Relaxed point defects in ZnSnN2 (Pna21)

Each is one defect in a periodic cell, named by the atoms that it adds and removes. Nearby atoms may have rearranged, and its site needn't be the most stable one. Unless it was free, the lattice is the bulk crystal's, which may come from another functional.

N in place of one Zn atom (N33Sn16Zn15, charge -3), loosely relaxed in r2SCAN:
64
Lattice="-5.8461 -6.7331 5.4737 5.8461 -6.7331 5.4737 -5.8461 6.7331 5.4737" pbc="T T T"
N 0.485 -2.541 2.087
Sn -0.52 -0.863 2.735
N 2.394 -5.877 4.824
N -3.378 -5.841 4.809
N -0.45 -4.167 4.818
N -3.162 -2.435 4.767
N -0.418 -0.802 4.797
N -3.375 0.873 4.797
Sn 3.5 -4.202 5.44
Sn -5.322 -5.96 5.478
Sn 0.496 -5.851 5.527
Sn -2.398 -4.138 5.519
Zn 0.498 -2.494 5.501
Zn -2.378 -0.786 5.501
Sn -5.32 0.841 5.528
Sn -2.407 2.563 5.475
Zn -5.3 4.16 5.505
N -5.955 -2.998 5.753
N -5.601 -3.118 6.872
N 0.479 -9.217 7.539
N -2.47 -7.531 7.544
N 3.398 -7.537 7.507
N 3.335 -4.22 7.526
N 0.492 -2.462 7.544
N -2.354 -0.722 7.531
N -2.449 2.583 7.522
N -5.369 -5.9 7.561
N 0.486 -5.845 7.595
N -2.387 -4.147 7.587
N -5.36 0.863 7.598
Sn -3.547 -2.388 8.107
Sn -3.425 -9.22 8.238
Sn 2.422 -9.228 8.248
Zn 2.411 -5.887 8.217
Zn -3.376 -5.81 8.212
Zn -6.332 2.501 8.243
Sn -0.518 -7.526 8.255
Zn -6.484 -4.333 8.277
Zn -0.458 -4.145 8.251
Sn -6.228 -0.986 8.29
Sn -0.473 -0.747 8.276
Zn -3.391 0.88 8.253
N -0.799 -11.674 9.857
N -3.363 -5.832 10.246
N -3.383 -9.233 10.309
N -0.592 -7.372 10.255
N -6.299 -4.169 10.264
N -0.419 -4.178 10.294
N -9.217 -2.485 10.27
N -3.38 -2.482 10.266
N -0.415 -0.974 10.343
N -6.368 -0.784 10.412
Sn -5.277 -5.861 10.933
Sn -2.374 -4.142 10.922
Zn -5.316 -2.445 10.947
Zn -2.423 -0.802 10.909
Zn -2.407 -7.533 10.991
Zn -8.279 -0.798 10.971
N -2.405 -7.512 13.031
N -5.262 -5.865 12.977
N -2.419 -4.167 13.004
Zn -6.277 -4.175 13.608
Sn -3.398 -9.198 13.664
Zn -3.338 -5.847 13.688

N in place of one Zn atom (N33Sn16Zn15, charge +2, atomic moments summing to 0.7 μB), loosely relaxed in r2SCAN:
64
Lattice="-5.8461 -6.7331 5.4737 5.8461 -6.7331 5.4737 -5.8461 6.7331 5.4737" pbc="T T T"
Sn -0.559 -0.907 2.749
N -3.148 -2.485 4.745
N 2.546 -5.828 4.79
N -0.433 -4.226 4.754
N -0.513 -0.857 4.819
N -3.421 0.857 4.77
Sn 0.567 -5.909 5.427
Sn -5.37 0.841 5.427
Sn -5.221 -5.992 5.527
Sn -2.35 -4.259 5.476
Zn 0.463 -2.531 5.47
Zn -2.454 -0.759 5.485
Sn -2.471 2.542 5.46
Zn -5.391 4.213 5.48
Sn 3.403 -4.101 5.563
N -5.217 -3.325 6.111
N -5.401 -2.685 7.255
N -2.47 -7.57 7.481
N 3.362 -7.574 7.508
N 0.467 -5.899 7.494
N -2.437 -4.24 7.535
N 0.427 -2.512 7.517
N -2.485 -0.815 7.52
N -5.359 0.814 7.514
N -2.453 2.527 7.549
N -5.388 4.179 7.519
N -5.397 -5.941 7.578
N 3.341 -4.196 7.615
Sn -6.454 -0.804 8.107
Sn 2.379 -9.266 8.157
Sn -3.447 -9.243 8.203
Sn -0.551 -7.546 8.248
Zn -3.404 -5.911 8.216
Zn 2.385 -5.915 8.203
Zn -0.47 -4.223 8.197
Sn -3.39 -2.54 8.158
Sn -0.539 -0.821 8.2
Zn -3.421 0.861 8.214
Zn -6.346 2.506 8.183
Zn -6.489 -4.414 8.316
N -3.43 -5.872 10.24
N -0.475 -4.152 10.243
N -3.432 -2.501 10.222
N -6.291 -0.858 10.171
N -9.2 0.832 10.221
N -3.425 -9.214 10.275
N -0.568 -7.496 10.268
N -6.35 -4.202 10.288
N -9.282 -2.485 10.306
N -0.503 -0.79 10.277
N -0.245 -10.654 10.844
Zn -2.45 -7.535 10.904
Sn -5.344 -5.908 10.929
Sn -2.418 -4.2 10.905
Zn -5.367 -2.507 10.897
Zn -8.231 -0.86 10.926
Zn -2.454 -0.827 10.936
N -2.534 -7.569 12.961
N -5.39 -5.866 13.021
N -2.455 -4.21 12.982
N -5.398 -2.489 12.969
Zn -6.34 -4.161 13.343
Zn -3.43 -5.859 13.647
Sn -3.502 -9.232 13.72

N in place of one Zn atom (N33Sn16Zn15, charge -2, atomic moments summing to 0.7 μB), loosely relaxed in r2SCAN:
64
Lattice="-5.8461 -6.7331 5.4737 5.8461 -6.7331 5.4737 -5.8461 6.7331 5.4737" pbc="T T T"
N 0.475 -2.533 2.084
Sn -0.533 -0.868 2.766
N -3.073 -2.42 4.729
N -3.393 -5.836 4.82
N -0.453 -4.193 4.829
N -0.421 -0.794 4.823
N -3.379 0.882 4.794
Sn 3.383 -4.25 5.441
Sn -5.341 -5.953 5.474
Sn 0.472 -5.89 5.519
Sn -2.403 -4.133 5.52
Zn 0.48 -2.504 5.492
Zn -2.39 -0.769 5.51
Sn -5.327 0.856 5.507
Sn -2.409 2.572 5.463
Zn -5.329 4.189 5.499
N -5.511 -2.938 5.613
N -5.528 -3.135 6.747
N -2.462 -7.531 7.543
N 3.395 -7.525 7.512
N 3.363 -4.201 7.526
N 0.492 -2.492 7.535
N -2.393 -0.745 7.544
N -2.452 2.578 7.516
N 0.465 -9.237 7.551
N -5.362 -5.927 7.556
N 0.471 -5.858 7.586
N -2.439 -4.121 7.596
N -5.358 0.892 7.579
Sn -3.429 -9.217 8.231
Sn 2.417 -9.226 8.232
Zn 2.403 -5.883 8.223
Zn -3.384 -5.822 8.217
Zn -6.466 -4.396 8.233
Zn -0.485 -4.163 8.243
Sn -3.53 -2.383 8.241
Sn -6.218 -0.927 8.248
Sn -0.484 -0.794 8.235
Zn -3.404 0.891 8.224
Sn -0.518 -7.546 8.277
Zn -6.341 2.519 8.254
N -0.752 -11.445 10.004
N -6.304 -4.163 10.226
N -3.396 -9.238 10.305
N -0.599 -7.386 10.279
N -3.371 -5.843 10.258
N -0.427 -4.165 10.283
N -9.236 -2.479 10.277
N -0.443 -0.937 10.304
N -3.474 0.808 10.273
N -3.373 -2.495 10.352
N -6.376 -0.821 10.362
Sn -5.287 -5.849 10.942
Zn -2.416 -0.812 10.94
Zn -2.424 -7.537 10.994
Sn -2.365 -4.174 10.952
Zn -5.337 -2.467 10.967
Zn -8.286 -0.796 10.964
N -2.404 -7.521 13.04
N -5.292 -5.873 12.998
N -2.425 -4.18 13.024
Zn -6.318 -4.202 13.632
Sn -3.406 -9.201 13.675
Zn -3.348 -5.85 13.707

N in place of one Sn atom (N33Sn15Zn16, charge +1), loosely relaxed in r2SCAN:
64
Lattice="-5.8461 -6.7331 5.4737 5.8461 -6.7331 5.4737 -5.8461 6.7331 5.4737" pbc="T T T"
Sn -0.495 -0.846 2.752
N -3.998 -5.921 4.828
N -0.612 -4.258 4.808
N -3.414 -2.5 4.81
N -3.375 0.825 4.806
N -0.499 -0.966 4.857
Sn 0.473 -5.869 5.514
Sn 3.563 -4.367 5.458
Sn -2.596 -4.251 5.471
Zn 0.452 -2.594 5.503
Zn -5.251 -2.416 5.542
Zn -2.403 -0.854 5.501
Sn -5.327 0.892 5.473
Sn -2.395 2.513 5.503
Zn -5.283 4.336 5.482
N -2.445 -7.591 7.517
N 3.418 -7.566 7.502
N -2.447 -4.227 7.53
N 3.45 -4.242 7.517
N -5.366 -2.499 7.54
N -5.356 4.201 7.517
N 0.481 -9.237 7.56
N 0.493 -5.869 7.59
N 0.479 -2.526 7.559
N -2.439 -0.843 7.57
N -5.371 0.868 7.55
N -2.419 2.502 7.594
Sn -0.452 -0.751 8.073
Sn 2.425 -9.233 8.215
Sn -0.513 -7.558 8.235
Zn -3.356 -5.914 8.226
Zn 2.465 -5.896 8.225
Zn -6.322 -4.175 8.222
Zn -0.499 -4.186 8.222
Sn -3.418 -2.539 8.238
Sn -6.358 -0.812 8.235
Zn -3.424 0.826 8.206
Zn -6.335 2.538 8.231
Sn -3.424 -9.278 8.25
N -5.316 -5.855 8.262
N -0.197 -0.356 10.243
N -0.163 -11.422 10.311
N -3.305 -9.368 10.328
N -0.46 -7.584 10.311
N -3.243 -5.912 10.322
N -6.33 -4.087 10.314
N -0.434 -4.097 10.284
N -9.248 -2.553 10.263
N -3.353 -2.49 10.314
N -6.392 -0.804 10.313
N -3.439 0.811 10.253
N 0.493 -12.61 10.357
Sn -5.306 -5.888 10.577
Zn -2.416 -7.616 10.983
Sn -2.372 -4.195 10.991
Zn -5.358 -2.477 10.974
Zn -8.321 -0.952 10.98
Zn -2.459 -0.788 10.963
N -5.348 -5.862 12.775
N -2.452 -7.582 13.041
N -2.447 -4.213 13.08
Zn -6.262 -4.244 13.45
Zn -3.483 -5.91 13.454
Sn -3.412 -9.299 13.662

N in place of one Sn atom (N33Sn15Zn16, charge -1), loosely relaxed in r2SCAN:
64
Lattice="-5.8461 -6.7331 5.4737 5.8461 -6.7331 5.4737 -5.8461 6.7331 5.4737" pbc="T T T"
Sn -0.468 -0.78 2.451
N -0.464 -0.786 4.589
N 2.402 -5.874 4.779
N -0.543 -4.195 4.801
N -3.408 -2.507 4.831
N -3.411 0.826 4.774
N -3.607 -5.892 5.05
Sn 3.529 -4.236 5.428
Zn 0.436 -2.476 5.412
Zn -2.387 -0.831 5.417
Zn -5.368 4.19 5.434
Sn 0.489 -5.851 5.498
Zn -5.393 -2.598 5.479
Sn -5.337 0.812 5.501
Sn -2.449 2.511 5.471
Sn -2.455 -4.17 5.581
N -4.731 -6.222 5.739
N -4.847 -6.053 7.017
N 0.49 -9.256 7.524
N 3.361 -7.546 7.508
N 3.405 -4.205 7.534
N -5.367 -2.476 7.548
N 0.448 -2.474 7.466
N -2.447 -0.792 7.463
N -2.443 2.534 7.528
N -5.353 4.18 7.501
N -2.407 -7.598 7.556
N 0.463 -5.868 7.57
N -2.392 -4.114 7.635
N -5.366 0.873 7.575
Sn 2.422 -9.253 8.233
Zn -3.214 -5.853 8.239
Zn 2.427 -5.877 8.205
Sn -6.384 -0.787 8.226
Zn -3.396 0.857 8.203
Zn -6.351 2.552 8.225
Sn -3.432 -9.271 8.253
Sn -0.474 -7.592 8.259
Zn -0.444 -4.141 8.252
Zn -6.457 -3.947 8.267
Sn -3.415 -2.436 8.266
Sn -0.54 -0.808 8.344
N -0.473 -10.858 10.212
N -6.351 -4.225 10.235
N -9.25 -2.523 10.249
N -3.451 -9.268 10.32
N -0.494 -7.588 10.326
N -3.393 -5.885 10.253
N -0.476 -4.27 10.287
N -3.543 -2.564 10.324
N -0.788 -1.244 10.258
N -6.375 -0.806 10.302
Sn -5.343 -5.913 10.924
Zn -2.543 -0.838 10.929
Zn -2.459 -7.587 10.952
Sn -2.415 -4.178 10.961
Zn -5.432 -2.53 10.975
Zn -8.267 -0.924 11.005
N -2.488 -7.517 13.038
N -5.402 -5.89 12.992
N -2.471 -4.242 13.064
Sn -3.48 -9.24 13.639
Zn -6.319 -4.217 13.749
Zn -3.532 -5.886 13.752

N in place of one Sn atom (N33Sn15Zn16, charge -3), loosely relaxed in r2SCAN:
64
Lattice="-5.8461 -6.7331 5.4737 5.8461 -6.7331 5.4737 -5.8461 6.7331 5.4737" pbc="T T T"
Sn -0.501 -0.83 2.695
N 2.486 -5.881 4.806
N -0.362 -4.15 4.807
N -0.539 -0.922 4.799
N -3.36 0.841 4.791
N -3.337 -2.654 4.874
N -5.165 -5.97 5.136
Sn 3.533 -4.199 5.445
Zn -5.346 4.278 5.45
Sn 0.564 -5.841 5.499
Sn -2.35 -4.471 5.521
Zn -5.308 -2.626 5.477
Zn 0.492 -2.485 5.496
Zn -2.419 -0.917 5.478
Sn -5.287 0.834 5.514
Sn -2.435 2.562 5.497
N 0.527 -9.243 7.539
N 3.384 -7.581 7.533
N 3.418 -4.199 7.54
N -5.357 -2.511 7.532
N 0.513 -2.507 7.522
N -2.49 -0.812 7.494
N -5.344 4.215 7.508
N -2.402 -7.571 7.574
N 0.504 -5.88 7.574
N -2.366 -4.163 7.635
N -5.345 0.861 7.583
N -2.482 2.539 7.551
Zn 2.467 -5.885 8.212
Zn -6.327 -4.176 8.193
Sn -3.408 -2.506 8.231
Sn -6.322 -0.831 8.234
Sn -0.534 -0.813 8.208
Zn -3.381 0.848 8.236
Sn 2.45 -9.285 8.284
Sn -3.427 -9.243 8.266
Sn -0.453 -7.588 8.267
Zn -3.324 -5.857 8.254
N -5.296 -5.847 8.276
Zn -0.432 -4.161 8.254
Zn -6.296 2.547 8.259
N -10.106 0.7 9.919
N -0.524 -10.745 10.108
N -0.71 -1.163 10.169
N -3.405 -9.225 10.328
N -0.407 -7.583 10.33
N -0.391 -4.225 10.3
N -6.382 -4.09 10.298
N -3.485 -2.546 10.303
N -9.206 -2.421 10.302
N -6.262 -0.808 10.302
N -3.268 -5.886 10.378
Sn -5.349 -5.875 10.617
Sn -2.345 -4.143 10.939
Zn -2.443 -0.848 10.938
Zn -2.376 -7.591 10.951
Zn -5.366 -2.521 10.989
Zn -8.158 -0.805 11.033
N -5.447 -5.893 12.798
N -2.417 -7.559 13.033
N -2.408 -4.22 13.036
Zn -3.52 -5.891 13.307
Zn -6.315 -4.239 13.641
Sn -3.418 -9.242 13.695

N in place of one Sn atom (N33Sn15Zn16, charge -2, atomic moments summing to 0.7 μB), loosely relaxed in r2SCAN:
64
Lattice="-5.8461 -6.7331 5.4737 5.8461 -6.7331 5.4737 -5.8461 6.7331 5.4737" pbc="T T T"
Sn -0.505 -0.828 2.699
N 2.46 -5.892 4.799
N -0.387 -4.167 4.783
N -3.383 -2.564 4.84
N -0.546 -0.932 4.807
N -3.385 0.828 4.782
N -4.913 -5.977 5.242
Sn 3.551 -4.234 5.434
Zn -5.362 4.271 5.446
Sn 0.548 -5.853 5.508
Sn -2.334 -4.226 5.524
Zn -5.35 -2.626 5.472
Zn 0.509 -2.477 5.493
Zn -2.421 -0.871 5.488
Sn -5.312 0.836 5.499
Sn -2.436 2.517 5.503
N 0.497 -9.233 7.529
N -2.426 -7.57 7.537
N 3.387 -7.569 7.517
N 3.418 -4.215 7.525
N -5.37 -2.505 7.531
N 0.489 -2.512 7.518
N -2.477 -0.814 7.511
N -5.36 4.211 7.506
N 0.486 -5.872 7.576
N -2.396 -4.165 7.609
N -5.363 0.86 7.57
N -2.477 2.531 7.56
Sn 2.424 -9.251 8.242
Zn -3.349 -5.865 8.238
Zn 2.464 -5.886 8.202
Zn -6.336 -4.18 8.196
Sn -3.432 -2.49 8.238
Sn -6.348 -0.828 8.217
Sn -0.512 -0.791 8.216
Zn -3.394 0.845 8.233
Zn -6.316 2.546 8.219
Sn -3.444 -9.255 8.256
Sn -0.48 -7.575 8.257
N -5.31 -5.846 8.292
Zn -0.441 -4.162 8.255
N -0.471 -10.835 10.139
N -9.801 0.74 10.071
N -0.621 -1.047 10.204
N -3.396 -9.255 10.319
N -0.436 -7.585 10.318
N -0.425 -4.214 10.293
N -6.382 -4.092 10.303
N -9.243 -2.507 10.278
N -3.464 -2.531 10.308
N -6.321 -0.787 10.292
N -3.272 -5.896 10.355
Sn -5.347 -5.881 10.615
Zn -2.402 -0.835 10.926
Zn -2.394 -7.599 10.953
Sn -2.372 -4.163 10.953
Zn -5.372 -2.514 10.982
Zn -8.147 -1.037 11.034
N -5.43 -5.883 12.806
N -2.444 -7.571 13.03
N -2.433 -4.211 13.049
Zn -3.521 -5.896 13.328
Sn -3.432 -9.272 13.67
Zn -6.306 -4.246 13.662

Zn in place of one N atom (N31Sn16Zn17, charge +1), loosely relaxed in r2SCAN:
64
Lattice="-5.8461 -6.7331 5.4737 5.8461 -6.7331 5.4737 -5.8461 6.7331 5.4737" pbc="T T T"
Sn -0.48 -0.899 2.794
N -3.289 -2.495 4.706
N -3.39 -5.852 4.822
N 2.501 -5.872 4.787
N -0.445 -4.177 4.771
N -3.381 0.847 4.825
N -0.461 -0.828 4.862
Sn 0.539 -5.869 5.419
Sn -5.298 -5.89 5.541
Sn -2.367 -4.189 5.502
Sn 3.411 -4.185 5.523
Zn 0.484 -2.52 5.516
Zn -2.416 -0.824 5.513
Sn -5.327 0.854 5.51
Zn -5.356 4.226 5.493
Sn -2.445 2.547 5.553
Zn -5.684 -2.972 6.973
N -2.502 -7.57 7.512
N 3.458 -7.505 7.506
N 0.558 -5.859 7.497
N -5.357 4.18 7.541
N 0.485 -9.213 7.621
N -5.366 -5.901 7.622
N -2.272 -4.307 7.568
N 3.369 -4.19 7.602
N 0.477 -2.504 7.551
N -2.458 -0.881 7.552
N -5.376 0.819 7.581
N -2.446 2.517 7.626
Sn 2.517 -9.227 8.087
Sn -0.558 -7.454 8.106
Zn -3.387 -5.871 8.233
Zn 2.423 -5.913 8.249
Zn -0.392 -4.2 8.224
Sn -3.426 -2.653 8.167
Sn -6.484 -0.871 8.18
Sn -0.532 -0.842 8.247
Zn -3.416 0.787 8.218
Zn -6.322 2.5 8.211
Sn -3.434 -9.251 8.262
Zn -6.61 -4.622 8.49
Zn 0.604 -9.108 10.163
N -0.515 -7.5 10.199
N -3.398 -9.232 10.33
N -3.391 -5.887 10.27
N -0.425 -4.188 10.273
N -9.247 -2.503 10.324
N -3.382 -2.515 10.293
N -6.335 -0.823 10.297
N -0.459 -0.805 10.319
N -6.327 -4.211 10.372
N -0.397 -10.799 10.594
Sn -2.374 -4.21 10.915
Zn -5.341 -2.49 10.927
Zn -8.289 -0.818 10.942
Zn -2.416 -0.827 10.922
Zn -2.445 -7.552 10.987
Sn -5.294 -5.901 11.032
N -2.622 -7.445 13.02
N -2.413 -4.221 12.986
N -5.418 -5.842 13.099
Zn -6.346 -4.169 13.633
Sn -3.449 -9.193 13.726
Zn -3.464 -5.803 13.733

Zn in place of one N atom (N31Sn16Zn17, charge +3), loosely relaxed in r2SCAN:
64
Lattice="-5.8461 -6.7331 5.4737 5.8461 -6.7331 5.4737 -5.8461 6.7331 5.4737" pbc="T T T"
Sn -0.48 -0.894 2.774
N -3.301 -2.491 4.727
N -3.373 -5.878 4.799
N 2.48 -5.888 4.792
N -0.456 -4.187 4.776
N -0.469 -0.83 4.845
N -3.376 0.87 4.808
Sn -5.291 -5.931 5.502
Sn 0.537 -5.853 5.46
Sn -2.385 -4.19 5.467
Sn 3.395 -4.191 5.464
Zn 0.48 -2.517 5.495
Zn -2.42 -0.809 5.477
Sn -5.326 0.875 5.465
Zn -5.364 4.215 5.484
Sn -2.446 2.552 5.582
Zn -5.867 -3.187 6.919
N -2.486 -7.532 7.514
N 3.443 -7.509 7.515
N 0.513 -5.812 7.531
N 0.476 -2.505 7.535
N -2.473 -0.833 7.527
N -5.335 0.849 7.548
N -5.347 4.188 7.529
N 0.493 -9.214 7.625
N -5.367 -5.869 7.595
N -2.459 -4.185 7.55
N 3.461 -4.142 7.56
N -2.413 2.543 7.648
Sn 2.516 -9.238 8.107
Sn -0.547 -7.465 8.132
Zn -3.406 -5.865 8.242
Zn 2.426 -5.901 8.238
Zn -0.475 -4.16 8.213
Sn -3.446 -2.505 8.233
Sn -0.529 -0.849 8.243
Zn -3.389 0.846 8.224
Zn -6.313 2.53 8.211
Sn -3.422 -9.223 8.253
Sn -6.373 -0.762 8.262
Zn -6.634 -4.699 8.579
Zn 0.606 -9.116 10.195
N -0.501 -7.512 10.227
N -0.457 -4.178 10.247
N -3.405 -9.223 10.322
N -3.385 -5.898 10.277
N -9.246 -2.505 10.326
N -3.422 -2.507 10.304
N -6.311 -0.839 10.318
N -0.485 -0.829 10.309
N -6.325 -4.229 10.417
N -0.398 -10.833 10.555
Sn -2.393 -4.214 10.919
Zn -2.425 -0.819 10.948
Zn -2.428 -7.56 10.954
Sn -5.284 -5.928 11.038
Zn -5.36 -2.519 10.988
Zn -8.292 -0.831 10.952
N -2.441 -7.57 13.01
N -2.405 -4.231 12.99
N -5.35 -5.891 13.11
Zn -6.301 -4.192 13.617
Sn -3.453 -9.231 13.737
Zn -3.385 -5.864 13.711

Zn in place of one N atom (N31Sn16Zn17, charge -1), loosely relaxed in r2SCAN:
64
Lattice="-5.8461 -6.7331 5.4737 5.8461 -6.7331 5.4737 -5.8461 6.7331 5.4737" pbc="T T T"
Sn -0.588 -0.879 2.755
N 2.46 -5.909 4.809
N -0.459 -4.241 4.785
N -3.443 -2.573 4.835
N -3.407 0.822 4.786
N -0.562 -0.954 4.904
Sn -5.337 -5.897 5.391
Sn -2.414 -4.264 5.443
Sn 3.465 -4.218 5.449
Sn 0.532 -5.896 5.506
Zn -5.4 -2.566 5.467
Zn 0.482 -2.567 5.477
Zn -2.494 -0.883 5.496
Sn -5.345 0.833 5.468
Sn -2.473 2.513 5.524
Zn -5.393 4.25 5.465
N 3.3 -7.651 7.505
N -2.437 -7.559 7.532
N 3.408 -4.208 7.545
N -2.266 -4.138 7.509
N 0.506 -2.549 7.51
N -5.418 -2.394 7.507
N -2.537 -0.866 7.534
N -5.36 0.894 7.537
N -5.404 4.154 7.512
N 0.499 -5.913 7.575
N -2.499 2.523 7.58
Zn -5.129 -5.563 7.811
Sn -0.553 -0.86 8.09
Sn 2.366 -9.309 8.24
Sn -3.483 -9.239 8.222
Sn -0.477 -7.624 8.212
Zn 2.475 -5.93 8.21
Zn -0.382 -4.192 8.232
Sn -3.478 -2.599 8.197
Sn -6.378 -0.728 8.242
Zn -3.421 0.821 8.233
Zn -6.333 2.532 8.227
Zn -2.903 -5.811 8.393
Zn -6.515 -3.792 8.382
N -0.494 -10.917 10.135
N -9.211 0.806 10.132
N -0.5 -0.859 10.154
N -3.409 -9.265 10.293
N -0.475 -7.594 10.277
N -6.385 -4.159 10.333
N -0.462 -4.201 10.266
N -9.266 -2.517 10.304
N -3.419 -2.546 10.272
N -6.323 -0.839 10.309
N -3.285 -5.926 10.365
Sn -5.344 -5.933 10.759
Zn -2.41 -0.868 10.925
Zn -8.3 -0.826 10.937
Zn -2.412 -7.632 10.984
Sn -2.39 -4.18 10.998
Zn -5.347 -2.52 10.956
N -5.396 -5.909 12.876
N -2.449 -7.585 13.007
N -5.4 -2.573 12.98
N -2.442 -4.225 13.053
Zn -3.468 -5.906 13.585
Zn -6.362 -4.26 13.589
Sn -3.446 -9.241 13.709

Sn in place of one N atom (N31Sn17Zn16, charge +1), loosely relaxed in r2SCAN:
64
Lattice="-5.8461 -6.7331 5.4737 5.8461 -6.7331 5.4737 -5.8461 6.7331 5.4737" pbc="T T T"
Sn -0.621 -0.98 2.815
N 2.464 -5.907 4.814
N -0.456 -4.235 4.78
N -3.442 -2.57 4.839
N -3.414 0.821 4.775
N -0.545 -0.925 4.923
Sn -5.347 -5.928 5.118
Sn -2.401 -4.251 5.44
Sn 0.531 -5.897 5.5
Sn 3.454 -4.211 5.451
Zn -5.4 -2.552 5.469
Zn 0.494 -2.576 5.466
Zn -2.514 -0.87 5.48
Sn -5.35 0.826 5.464
Sn -2.49 2.502 5.524
Zn -5.385 4.225 5.458
N -2.444 -7.553 7.532
N 3.316 -7.643 7.521
N -2.312 -4.146 7.525
N 0.495 -2.573 7.492
N -5.421 -2.421 7.524
N -2.538 -0.843 7.51
N -5.351 0.886 7.531
N -5.396 4.152 7.509
N 0.491 -5.916 7.569
N 3.408 -4.214 7.551
N -2.499 2.525 7.573
Sn -5.115 -5.536 7.684
Sn -0.572 -0.904 8.066
Sn 2.365 -9.315 8.245
Sn -3.471 -9.246 8.226
Sn -0.46 -7.636 8.206
Zn 2.455 -5.923 8.209
Zn -0.388 -4.202 8.225
Sn -3.466 -2.542 8.208
Sn -6.379 -0.723 8.236
Zn -3.42 0.834 8.242
Zn -6.323 2.512 8.223
Zn -2.743 -5.84 8.483
Zn -6.606 -3.693 8.474
N -0.505 -10.894 10.131
N -0.53 -0.914 10.133
N -9.174 0.805 10.123
N -3.411 -9.259 10.29
N -0.488 -7.594 10.271
N -0.473 -4.214 10.257
N -9.261 -2.518 10.3
N -3.426 -2.538 10.274
N -6.324 -0.841 10.301
N -3.322 -5.907 10.382
N -6.378 -4.178 10.37
Sn -5.349 -5.926 10.891
Zn -2.43 -0.86 10.935
Zn -8.288 -0.835 10.934
Zn -2.417 -7.634 10.978
Sn -2.388 -4.157 11.004
Zn -5.345 -2.505 10.956
N -2.446 -7.597 12.993
N -5.391 -5.92 12.976
N -5.388 -2.576 12.971
N -2.431 -4.219 13.051
Zn -3.409 -5.911 13.573
Zn -6.386 -4.227 13.583
Sn -3.463 -9.236 13.704

Sn in place of one N atom (N31Sn17Zn16, charge +3), loosely relaxed in r2SCAN:
64
Lattice="-5.8461 -6.7331 5.4737 5.8461 -6.7331 5.4737 -5.8461 6.7331 5.4737" pbc="T T T"
Sn -0.464 -0.934 2.799
N -3.298 -2.503 4.708
N -3.388 -5.861 4.824
N -0.439 -4.193 4.772
N -3.371 0.841 4.815
N -0.467 -0.846 4.862
Sn 0.553 -5.856 5.465
Sn -2.366 -4.19 5.485
Sn 3.386 -4.21 5.484
Zn 0.484 -2.528 5.514
Zn -2.42 -0.835 5.5
Sn -5.318 0.833 5.48
Sn -2.465 2.546 5.544
Zn -5.362 4.204 5.48
Sn -5.288 -5.933 5.556
Sn -5.833 -2.854 6.987
N -2.491 -7.563 7.525
N 3.477 -7.487 7.505
N 0.578 -5.83 7.532
N 0.475 -2.508 7.544
N -2.459 -0.878 7.546
N -5.338 4.173 7.521
N -5.348 -5.942 7.632
N -2.308 -4.293 7.558
N 3.473 -4.122 7.584
N -5.343 0.858 7.559
N -2.46 2.516 7.616
N 0.505 -9.192 7.662
Sn 2.563 -9.22 8.077
Sn -0.558 -7.425 8.12
Zn -3.387 -5.877 8.242
Zn -0.413 -4.183 8.23
Sn -3.335 -2.633 8.233
Sn -0.522 -0.839 8.242
Zn -3.398 0.788 8.222
Zn -6.295 2.545 8.216
Sn -3.425 -9.247 8.261
Zn 2.451 -5.911 8.257
Sn -6.62 -0.569 8.29
Zn -6.605 -4.761 8.561
Zn 0.591 -9.212 9.94
N -0.499 -7.553 10.226
N -3.396 -9.239 10.33
N -3.382 -5.899 10.269
N -0.431 -4.209 10.267
N -9.249 -2.499 10.322
N -3.377 -2.529 10.327
N -6.338 -0.814 10.329
N -0.46 -0.819 10.309
N -3.349 0.828 10.264
N -6.327 -4.22 10.399
N -0.386 -10.8 10.688
Sn -2.366 -4.241 10.938
Zn -5.336 -2.502 10.904
Zn -2.395 -0.837 10.934
Zn -2.445 -7.559 10.971
Sn -5.28 -5.933 11.021
Zn -8.321 -0.827 10.98
N -2.671 -7.419 13.013
N -2.395 -4.235 13.006
N -5.428 -5.842 13.082
Zn -6.358 -4.156 13.42
Sn -3.464 -9.186 13.736
Zn -3.522 -5.766 13.748

Sn in place of one N atom (N31Sn17Zn16, charge +5), loosely relaxed in r2SCAN:
64
Lattice="-5.8461 -6.7331 5.4737 5.8461 -6.7331 5.4737 -5.8461 6.7331 5.4737" pbc="T T T"
Sn -0.405 -0.925 2.693
Zn -1.661 1.242 3.599
N -3.325 -5.844 4.75
N -0.441 -4.131 4.743
N 2.48 -5.864 4.799
N -3.337 -2.457 4.755
N -0.477 -0.743 4.769
N -3.306 0.944 4.789
Zn -5.273 -2.406 5.01
Sn -5.236 -5.936 5.425
Sn 0.516 -5.819 5.412
Sn -2.37 -4.151 5.443
Sn -5.294 0.9 5.421
Zn -5.352 4.243 5.431
Sn 3.419 -4.176 5.457
Zn 0.497 -2.475 5.474
Zn -2.417 -0.82 5.494
Sn -2.432 2.711 5.635
N 0.509 -9.208 7.519
N -2.482 -7.541 7.501
N 3.461 -7.488 7.534
N -5.318 -5.844 7.547
N 0.383 -5.817 7.477
N -2.428 -4.176 7.522
N 0.501 -2.489 7.506
N -2.447 -0.795 7.513
N -5.292 0.864 7.504
N -5.301 4.169 7.476
N 3.533 -4.136 7.589
Sn -6.009 -3.811 7.651
N -2.382 2.567 7.673
Sn 2.486 -9.234 8.145
Sn -0.557 -7.528 8.144
Zn 2.16 -6.069 8.095
Zn -3.337 -5.858 8.222
Zn -0.469 -4.131 8.198
Sn -0.482 -0.807 8.197
Sn -6.416 -0.664 8.239
Zn -3.372 0.864 8.227
Zn -6.296 2.552 8.189
Sn -3.41 -9.203 8.283
Sn -3.305 -2.489 8.264
N -0.454 -7.507 10.229
N -3.331 -5.858 10.248
N -6.35 -4.221 10.184
N -0.423 -4.153 10.225
N -3.381 -9.199 10.339
N -3.378 -2.481 10.312
N -9.247 -2.426 10.302
N -6.307 -0.813 10.273
N -0.479 -0.806 10.269
N -0.366 -10.829 10.767
Zn -2.395 -7.528 10.933
Sn -2.347 -4.184 10.934
Zn -5.324 -2.471 10.921
Zn -8.271 -0.777 10.944
Zn -2.407 -0.783 10.94
Sn -5.235 -5.863 10.966
N -2.442 -7.548 12.969
N -5.319 -5.849 13.041
N -2.379 -4.186 12.997
Zn -6.255 -4.162 13.517
Sn -3.432 -9.204 13.717
Zn -3.363 -5.829 13.669
